Relaxed structures: P63/mmc Tb(0001) on Fm-3m YH2(111)

1 cell of Tb(0001) on 1 of YH2(111), with [1-210] along [10-1]; the film is strained by +1.0% and +1.0% in the plane and −0.7% along its normal. The learned potential PET-MAD placed the film on the substrate, for up to three pairs of terminations. DFT then relaxed up to 6 Å on each side of the interface, with the rest of the substrate held and the rest of the film rigid, and the same atoms of each slab alone.

The interface (H8Tb5Y4), relaxed in r2SCAN+rVV10:
17
Lattice="3.671 0 0 -1.8355 3.1792 0 0 0 38.4" pbc="T T F"
H -0.007 2.123 7.151
Y 1.827 3.175 8.08
H 1.821 1.056 8.761
H 1.827 3.178 10.274
Y 1.827 1.057 11.047
H -0.008 2.118 11.791
H 1.83 1.056 13.293
Y -0.007 2.117 14.03
H 1.829 3.176 14.801
H -0.001 2.113 16.269
Y 1.836 3.172 17.055
H 1.834 1.054 17.742
Tb 1.827 1.059 19.992
Tb -1.826 3.17 22.874
Tb 1.854 1.047 25.642
Tb -1.814 3.166 28.481
Tb 1.865 1.041 31.196

The strained slab of P63/mmc Tb(0001) alone (Tb5), relaxed in r2SCAN+rVV10:
5
Lattice="3.671 0 0 -1.8355 3.1792 0 0 0 25.6" pbc="T T F"
Tb 1.849 1.047 7.245
Tb -1.823 3.176 9.961
Tb 1.852 1.06 12.8
Tb -1.816 3.178 15.64
Tb 1.862 1.054 18.355
